Relaxed point defects in Lu2Zr2O7 (C2/m)

Each is one defect in a periodic cell, named by the atoms that it adds and removes. Nearby atoms may have rearranged, and its site needn't be the most stable one. Unless it was free, the lattice is the bulk crystal's, which may come from another functional.

One interstitial Au atom (AuLu12O42Zr12, charge +3), loosely relaxed in r2SCAN:
67
Lattice="-0.978 9.2741 5.4508 -0.978 -9.2741 5.4508 10.2846 4.637 0.0316" pbc="T T T"
O 4.856 2.945 0.937
O 1.327 1.675 1.139
O 3.516 0.025 1.482
O 6.996 4.593 1.464
Zr 4.769 4.592 2.104
Zr 1.337 -0.003 2.228
O 2.838 4.522 2.366
O 6.361 0.172 2.747
O -0.486 -0.128 2.866
Zr 1.078 -4.672 3.224
Zr 1.1 4.659 3.242
Zr 4.505 0.045 3.285
Zr 7.921 4.643 3.31
O 5.697 4.667 3.949
O 9.183 0.029 4.019
O 2.303 0.009 4.053
O 9.237 9.236 4.051
O 0.978 -6.317 4.326
O 1.093 -3.004 4.314
O 4.372 1.752 4.321
O 7.886 6.321 4.347
O 4.363 7.372 4.33
O 7.886 -2.933 4.371
O 4.512 -1.601 4.393
O 1.113 3.049 4.394
O 1.113 6.263 4.363
O 7.885 3.02 4.538
Lu -0.828 -2.836 5.333
Lu 5.839 2.964 5.291
Lu 2.489 -1.784 5.434
Lu 2.413 1.738 5.444
Lu -0.975 6.404 5.439
Lu 2.289 -7.486 5.535
Lu 5.876 -2.882 5.482
Lu 9.274 -1.733 5.453
Lu -0.968 2.86 5.469
Lu 5.907 6.394 5.489
Lu 5.927 12.167 5.496
Lu 2.403 7.487 5.57
O 0.471 -1.648 6.545
O 0.429 1.574 6.519
O 7.321 10.934 6.549
O 3.89 -2.977 6.577
O 0.396 7.637 6.556
O 7.283 7.616 6.586
O 7.284 -1.79 6.713
O 6.589 1.468 6.705
O 3.938 2.978 6.684
O 3.903 6.428 6.703
O -1.047 -4.482 6.88
O 2.649 -0.083 6.941
O -0.846 4.626 6.87
O 6.009 4.644 6.895
Zr 0.388 -0.025 7.649
Zr 7.242 9.285 7.645
Zr 3.83 4.777 7.728
Zr 7.295 -0.171 7.751
Au 4.99 1.737 7.924
O 1.949 4.581 8.06
O -1.427 -0.038 8.278
Zr 6.971 4.689 8.735
Zr 3.371 -0.262 8.794
O 5.49 -0.012 8.803
O 3.634 1.756 9.419
O 1.425 0.025 9.529
O 4.772 4.683 9.507
O 6.912 2.99 9.768

One interstitial Au atom (AuLu12O42Zr12, charge +1), loosely relaxed in r2SCAN:
67
Lattice="-0.978 9.2741 5.4508 -0.978 -9.2741 5.4508 10.2846 4.637 0.0316" pbc="T T T"
O 1.382 1.573 1.002
O 4.863 2.961 1.061
O 3.565 0.003 1.436
O 6.968 4.618 1.47
Zr 1.364 -0.023 2.176
Zr 4.776 4.603 2.164
O 2.894 4.589 2.642
O 6.366 0.17 2.721
O 9.79 4.524 2.77
Zr 1.059 4.657 3.249
Zr 1.087 -4.56 3.275
Zr 4.502 0.068 3.266
Zr 7.932 4.686 3.29
O 2.305 0.04 4.003
O 9.184 0.065 4.002
O 5.717 4.672 4.001
O 9.14 9.214 4.052
O 7.73 -2.546 4.219
O 4.42 1.765 4.281
O 1.025 6.311 4.332
O 7.893 6.385 4.306
O 1.087 -6.192 4.388
O 1.007 -2.918 4.377
O 4.484 -1.528 4.44
O 1.039 3.033 4.362
O 4.443 7.672 4.377
O 7.888 3.092 4.508
Lu 2.453 -7.509 5.429
Lu -0.929 -6.374 5.402
Lu 2.436 1.794 5.434
Lu 5.822 2.916 5.413
Lu 5.863 6.446 5.407
Lu 5.818 -2.853 5.492
Lu 2.435 -1.72 5.463
Lu 9.295 1.765 5.463
Lu -0.976 2.871 5.487
Lu -0.934 6.403 5.474
Lu 2.451 7.525 5.456
Lu 5.876 12.195 5.457
O 7.097 1.329 6.44
O 7.281 10.863 6.405
O 3.8 -3.036 6.507
O 0.45 1.651 6.515
O 3.848 6.286 6.528
O 0.335 -1.638 6.609
O 3.864 3.003 6.559
O 0.464 7.556 6.607
O 7.273 7.569 6.626
O 7.441 -2.047 6.714
O -0.914 -4.683 6.873
O 2.548 0.015 6.89
O -0.835 4.648 6.888
O 6.029 4.738 6.871
Zr 0.38 0.039 7.647
Zr 3.827 4.66 7.64
Zr 7.24 9.274 7.632
Zr 7.248 -0.397 7.701
O 5.342 -0.353 8.018
Au 7.103 2.345 8.185
O 1.988 4.72 8.234
O -1.438 0.417 8.3
Zr 3.531 0.009 8.692
Zr 6.946 5.085 8.669
O 1.358 0.03 9.451
O 4.82 4.731 9.467
O 3.572 1.684 9.731
O 7.107 3.362 9.928

One interstitial Au atom (AuLu12O42Zr12, charge -1), relaxed in r2SCAN:
67
Lattice="-0.978 9.2741 5.4508 -0.978 -9.2741 5.4508 10.2846 4.637 0.0316" pbc="T T T"
O 1.399 1.657 1.096
O 4.845 2.966 1.097
O 6.985 4.634 1.439
O 3.546 0.001 1.455
Zr 1.362 -0.001 2.174
Zr 4.791 4.608 2.19
O 6.337 -0.011 2.686
O 9.768 4.623 2.708
O 2.941 4.512 2.761
Zr 1.077 -4.593 3.264
Zr 4.487 -0.004 3.287
Zr 1.064 4.588 3.262
Zr 7.91 4.636 3.26
O 2.287 -0.005 4.018
O 9.168 0.01 4.025
O 5.73 4.635 4.031
O 9.165 9.266 4.021
O 7.786 2.807 4.136
O 7.799 6.467 4.132
O 0.988 -2.92 4.338
O 7.869 -2.949 4.312
O 0.988 2.917 4.336
O 4.478 7.617 4.339
O 1.08 -6.208 4.402
O 4.468 -1.637 4.39
O 4.455 1.631 4.392
O 1.084 6.202 4.399
Lu 2.446 -7.513 5.446
Lu 5.876 -2.884 5.443
Lu 9.313 -1.765 5.439
Lu -0.97 6.397 5.409
Lu 5.867 6.418 5.442
Lu 2.441 7.517 5.445
Lu 5.891 12.155 5.431
Lu 2.419 -1.768 5.488
Lu 2.413 1.763 5.492
Lu 9.293 1.822 5.487
Lu 5.859 2.861 5.453
Lu 9.295 7.455 5.492
Au 8.428 4.639 6.091
O 3.821 -3.033 6.534
O 7.294 -1.655 6.518
O 7.267 1.62 6.533
O 3.804 3.028 6.543
O 0.423 7.617 6.542
O 7.263 7.666 6.528
O 7.297 10.923 6.519
O 3.849 6.315 6.555
O 0.519 -1.777 6.734
O 0.519 1.778 6.738
O -0.844 -4.638 6.871
O 2.552 -0.004 6.896
O -0.835 4.634 6.874
O 5.948 4.639 6.95
Zr 7.241 -0.033 7.639
Zr 7.24 9.308 7.649
Zr 0.334 0 7.686
Zr 3.84 4.666 7.659
O 5.357 0.017 8.087
O 1.99 4.761 8.288
Zr 3.51 0.005 8.713
Zr 7.092 4.638 8.743
O -1.231 0.006 8.945
O 1.41 0.008 9.482
O 4.8 4.643 9.482
O 3.515 1.66 9.798
O 6.901 2.946 9.758

One interstitial Au atom (AuLu12O42Zr12, charge -3), relaxed in r2SCAN:
67
Lattice="-0.978 9.2741 5.4508 -0.978 -9.2741 5.4508 10.2846 4.637 0.0316" pbc="T T T"
O 4.748 3.115 1.031
O 1.377 1.604 1.071
O 7.028 4.555 1.446
O 3.553 0.042 1.465
Zr 1.411 -0.041 2.195
Zr 4.593 4.677 2.254
O 9.799 4.5 2.677
O 6.417 -0.17 2.861
Zr 1.332 4.74 3.173
Zr 1.102 -4.663 3.276
Zr 4.499 -0.422 3.273
Zr 7.938 4.517 3.264
O 2.327 -0.066 3.994
O 9.197 -0.027 4.009
O 5.875 4.546 4.002
O 1.003 2.915 4.146
O 9.218 9.296 4.055
O 0.961 6.443 4.168
O 1.028 -6.34 4.336
O 7.918 2.836 4.302
O 1.077 -3.038 4.398
O 8.01 6.188 4.384
O 7.896 -2.975 4.45
O 4.627 1.264 4.476
O 4.324 -1.849 4.643
O 4.585 7.727 4.622
Au 3.436 4.679 4.839
Lu 2.536 1.763 5.326
Lu -0.946 -2.903 5.446
Lu 5.824 2.763 5.444
Lu -0.867 2.887 5.37
Lu 6.025 6.346 5.414
Lu -0.925 6.399 5.408
Lu 5.865 12.17 5.433
Lu 2.447 -7.544 5.475
Lu -0.965 -6.394 5.466
Lu 5.896 -2.909 5.623
Lu 2.53 7.393 5.553
Lu 2.426 -2.019 5.835
O 0.278 -1.48 6.479
O 0.543 1.726 6.528
O 7.363 7.628 6.52
O 7.239 10.886 6.527
O 7.299 -1.626 6.626
O 7.317 1.704 6.621
O 3.94 2.91 6.646
O 0.491 7.541 6.587
O -0.849 -4.649 6.87
O -0.794 4.65 6.878
O 6.02 4.743 6.936
O 4.14 -2.77 7.044
O 2.584 -0.073 6.967
O 1.771 -3.914 7.172
O 3.691 6.873 7.401
Zr 3.795 4.845 7.622
Zr 7.247 9.252 7.639
Zr 7.316 0.039 7.697
Zr 0.41 0.093 7.652
O -1.463 0.216 8.209
O 5.458 0.058 8.314
O 2.002 4.473 8.272
Zr 3.568 -0.038 8.786
Zr 6.941 4.683 8.766
O 1.365 -0.037 9.48
O 4.803 4.661 9.493
O 6.964 3.009 9.833
O 3.494 1.606 9.873

One interstitial Au atom (AuLu12O42Zr12, charge -2, atomic moments summing to 0.6 μB), relaxed in r2SCAN:
67
Lattice="-0.978 9.2741 5.4508 -0.978 -9.2741 5.4508 10.2846 4.637 0.0316" pbc="T T T"
O 1.387 1.55 0.998
O 4.841 2.935 1.15
O 3.579 -0.006 1.452
O 6.938 4.674 1.546
Zr 1.369 -0.045 2.158
Zr 4.769 4.585 2.232
O 6.372 0.064 2.727
O -0.462 -0.135 2.808
O 2.924 4.557 2.856
Zr 1.138 -4.577 3.256
Zr 4.517 0.059 3.3
Zr 1.02 4.669 3.257
Zr 7.947 4.696 3.331
O 9.237 0.047 4.004
O 2.316 0.058 3.985
O 9.137 9.299 3.998
O 5.749 4.664 4.055
O 7.825 -2.692 4.245
O 1.051 -2.918 4.336
O 0.984 2.991 4.317
O 1.026 6.339 4.321
O 4.53 7.689 4.336
O 1.129 -6.223 4.363
O 4.485 -1.539 4.449
O 4.486 1.719 4.367
O 7.923 6.358 4.368
O 7.929 3.14 4.562
Lu 2.497 -7.553 5.412
Lu -0.936 -6.388 5.422
Lu 2.433 1.832 5.424
Lu -0.969 2.932 5.445
Lu 2.48 7.536 5.429
Lu 2.454 -1.713 5.461
Lu 9.308 1.75 5.46
Lu 5.895 6.441 5.457
Lu 9.292 11.106 5.465
Lu 5.871 12.223 5.495
Lu 5.895 2.884 5.57
Lu 5.841 -2.733 5.674
O 7.194 1.167 6.129
O 3.741 3.221 6.38
O 3.688 -3.155 6.455
O 7.304 7.679 6.533
O 7.263 10.911 6.543
O 0.435 -1.638 6.569
O 0.43 1.698 6.555
O 3.883 6.369 6.576
O 0.504 7.533 6.604
O 7.596 -1.974 6.773
O -0.814 -4.626 6.863
O 2.604 0.079 6.881
O -0.805 4.678 6.881
O 6.058 4.818 6.912
O 5.26 -0.952 7.442
Zr 7.138 -0.199 7.59
Zr 0.404 0.029 7.647
Zr 3.917 4.712 7.679
Zr 7.26 9.284 7.657
O 2.034 4.725 8.231
O 8.802 4.688 8.18
Au 5.769 2.073 8.417
Zr 3.788 -0.036 8.585
Zr 6.946 4.791 8.838
O 1.32 -0.016 9.454
O 4.74 4.827 9.599
O 3.483 1.579 9.853
O 7.16 3.551 10.392

One interstitial Au atom (AuLu12O42Zr12, charge +2, atomic moments summing to 0.9 μB), loosely relaxed in r2SCAN:
67
Lattice="-0.978 9.2741 5.4508 -0.978 -9.2741 5.4508 10.2846 4.637 0.0316" pbc="T T T"
O 4.837 2.99 0.979
O 1.376 1.684 1.105
O 3.532 0.027 1.455
O 6.989 4.628 1.48
Zr 4.774 4.632 2.139
Zr 1.346 0.019 2.199
O 2.87 4.558 2.516
O 6.353 0.144 2.734
O -0.496 -0.053 2.795
Zr 1.064 -4.655 3.246
Zr 4.495 0.023 3.273
Zr 1.077 4.638 3.256
Zr 7.923 4.607 3.325
O 2.302 0.004 4.024
O 9.168 0.015 4.031
O 5.707 4.645 3.977
O 9.19 9.24 4.052
O 1.006 -6.319 4.311
O 1.035 -2.994 4.348
O 7.9 -2.962 4.348
O 4.309 7.374 4.295
O 4.496 -1.626 4.367
O 4.409 1.692 4.357
O 1.06 3.002 4.364
O 1.066 6.247 4.384
O 7.907 6.25 4.402
O 7.875 2.974 4.51
Lu -0.874 -2.859 5.402
Lu 2.468 -1.773 5.424
Lu 9.283 -1.748 5.448
Lu 2.42 1.749 5.448
Lu 5.826 2.941 5.358
Lu 2.358 -7.496 5.484
Lu 5.871 -2.877 5.471
Lu -0.976 6.397 5.452
Lu 5.878 6.415 5.453
Lu 2.403 7.497 5.521
Lu 9.302 7.497 5.498
Lu 5.907 12.18 5.531
O 0.432 1.622 6.548
O 0.389 7.653 6.545
O 7.252 7.665 6.543
O 3.868 -2.961 6.567
O 7.305 -1.731 6.599
O 0.46 -1.641 6.551
O 3.833 3.033 6.607
O 7.321 10.973 6.597
O 3.88 6.418 6.664
O 6.819 1.623 6.806
O -0.979 -4.542 6.888
O 2.627 -0.048 6.9
O -0.844 4.632 6.879
O 5.997 4.681 6.881
Zr 0.388 -0.004 7.645
Zr 7.264 -0.152 7.728
Zr 3.818 4.76 7.696
Zr 7.237 9.298 7.652
Au 5.163 1.867 8.091
O -1.456 -0.043 8.206
O 1.959 4.687 8.195
O 5.447 -0.414 8.565
Zr 3.434 -0.252 8.733
Zr 6.954 4.669 8.715
O 1.402 0.022 9.491
O 4.767 4.672 9.5
O 3.698 1.625 9.598
O 6.909 2.984 9.795

One interstitial Au atom (AuLu30O105Zr30, atomic moments summing to 0.7 μB), relaxed in r2SCAN:
166
Lattice="-12.7348 0 -5.4929 8.8125 0 -10.8805 4.4063 -13.9111 -5.4403" pbc="T T T"
Zr 1.561 -9.271 -18.545
O -0.631 -9.267 -17.809
O 1.526 -10.922 -17.46
O -1.902 -6.28 -17.481
O -1.89 -12.262 -17.445
O 4.961 -12.264 -17.443
O 1.532 -7.628 -17.449
Lu 2.933 -12.143 -16.367
Lu -0.488 -11.02 -16.362
Lu -0.495 -7.499 -16.373
Lu -3.914 -2.875 -16.372
Lu -3.905 -12.142 -16.348
Lu 9.782 -12.145 -16.316
Lu 6.361 -11.038 -16.339
Lu 2.94 -6.415 -16.34
O 0.911 -12.26 -15.272
O -2.503 -10.907 -15.269
O 4.332 -10.908 -15.287
O -2.516 -7.611 -15.283
O 0.912 -6.286 -15.264
O 0.919 -2.992 -15.255
O -2.513 -1.651 -15.272
O 7.768 -12.262 -15.23
O 11.196 -10.921 -15.226
O 4.346 -7.637 -15.236
O 9.928 -13.909 -14.873
O -0.352 -9.254 -14.924
O 6.505 -9.283 -14.89
O -3.782 -4.636 -14.939
O 3.079 -4.647 -14.902
Zr -2.543 -9.254 -14.184
Zr 4.307 -9.294 -14.151
Zr 0.887 -4.642 -14.167
Zr -2.548 0 -14.189
Zr 11.164 -9.267 -14.148
O -4.406 -9.256 -13.651
O -4.413 -0.002 -13.65
O 9.302 -9.285 -13.602
O 2.44 -9.248 -13.626
O -0.979 -4.64 -13.634
O 5.879 -4.614 -13.63
O 2.455 0.001 -13.621
Zr -6.272 -9.288 -13.122
Zr 7.439 -9.295 -13.061
Zr 0.58 -9.245 -13.091
Zr -2.844 -4.642 -13.105
Zr 4.02 -4.638 -13.071
Zr -6.27 0 -13.093
Zr 0.586 0 -13.089
O -1.611 -9.254 -12.35
O -5.036 -4.645 -12.369
O -1.605 -0.002 -12.362
O 5.26 -9.287 -12.324
O 1.828 -4.638 -12.337
O 8.674 -4.626 -12.337
O 5.257 -0.001 -12.321
O 3.913 -12.11 -12.205
O -2.861 -12.255 -11.999
O 7.405 -10.962 -11.984
O -6.294 -10.907 -11.995
O 0.54 -10.905 -12.01
O -6.309 -7.631 -12.04
O 0.553 -7.605 -11.991
O 7.417 -7.644 -11.976
O -2.874 -6.285 -12.01
O 3.991 -6.283 -11.978
O -2.878 -2.991 -12.018
O 3.985 -2.986 -11.984
O -6.297 -1.65 -12.006
O 7.389 -1.659 -11.968
O 0.558 -1.649 -12.005
Lu -4.893 -12.144 -10.912
Lu 1.932 -12.134 -10.945
Lu 5.398 -11.071 -10.906
Lu -8.324 -11.034 -10.931
Lu -1.47 -11.018 -10.908
Lu -1.466 -7.495 -10.9
Lu 5.389 -7.527 -10.892
Lu -4.902 -6.411 -10.932
Lu 1.961 -6.392 -10.885
Lu 8.813 -6.394 -10.896
Lu -4.894 -2.889 -10.922
Lu 1.961 -2.872 -10.901
Lu -8.312 -1.767 -10.909
Lu -1.469 -1.77 -10.928
Lu 5.378 -1.765 -10.873
Au 4.501 -13.909 -10.292
O -6.923 -12.259 -9.831
O -0.064 -12.267 -9.829
O 3.361 -10.952 -9.834
O -3.489 -10.917 -9.817
O -3.494 -7.622 -9.822
O 3.363 -7.642 -9.805
O -6.922 -6.298 -9.844
O -0.06 -6.27 -9.797
O 6.79 -6.29 -9.8
O -6.908 -3 -9.828
O -0.069 -3.001 -9.847
O 6.793 -2.987 -9.785
O -3.493 -1.651 -9.833
O 3.364 -1.647 -9.79
O 6.871 -12.184 -9.678
O -8.191 -9.272 -9.498
O -1.329 -9.262 -9.463
O 5.52 -9.303 -9.465
O -4.757 -4.654 -9.484
O 2.101 -4.625 -9.45
O -8.174 0.001 -9.467
O -1.338 -0.001 -9.494
Zr -3.518 0 -8.751
Zr -3.522 -9.267 -8.727
Zr 3.334 -9.299 -8.733
Zr -6.948 -4.655 -8.745
Zr -0.097 -4.614 -8.711
Zr 6.76 -4.643 -8.708
Zr 3.339 0.001 -8.699
O -5.387 -9.271 -8.195
O 1.472 -9.296 -8.189
O -8.811 -4.653 -8.211
O -1.965 -4.662 -8.187
O 4.898 -4.625 -8.161
O -5.368 -0.001 -8.181
O 1.457 -0.006 -8.215
O 5.001 -13.908 -7.847
Zr -3.825 -4.667 -7.652
Zr -10.676 -4.622 -7.682
Zr -0.398 -0.006 -7.679
Zr -0.389 -9.273 -7.631
Zr 3.036 -4.617 -7.62
Zr -7.226 -0.001 -7.631
O -2.581 -9.274 -6.896
O 4.265 -9.286 -6.897
O -6.016 -4.659 -6.91
O 0.856 -4.626 -6.884
O -9.399 -0.001 -6.903
O -2.583 -0.003 -6.906
O 4.268 0 -6.862
O -0.498 -1.813 -6.769
O -3.854 -6.308 -6.553
O -10.697 -3.003 -6.555
O -3.864 -3.01 -6.567
O -7.267 -1.658 -6.559
O 2.982 -12.252 -6.528
O -0.426 -10.926 -6.545
O -0.416 -7.63 -6.536
O 3.01 -6.269 -6.537
O 3 -2.951 -6.541
Lu 4.406 -7.516 -5.456
Lu 0.982 -6.384 -5.451
Lu -5.875 -2.895 -5.467
Lu 0.991 -2.841 -5.466
Lu -9.296 -1.766 -5.472
Lu -2.473 -1.78 -5.501
Lu -2.445 -7.518 -5.446
O 2.384 -7.618 -4.358
O -1.044 -6.267 -4.366
O -1.042 -2.957 -4.388
O -4.472 -1.643 -4.39
O 2.464 -1.727 -4.238
O 1.115 -4.608 -4.025
O -9.166 0.001 -4.037
O -2.334 0.001 -3.984
Zr -1.071 -4.612 -3.291
Zr -4.498 0 -3.283
Zr 2.415 0 -3.239
Zr -1.37 0 -2.137
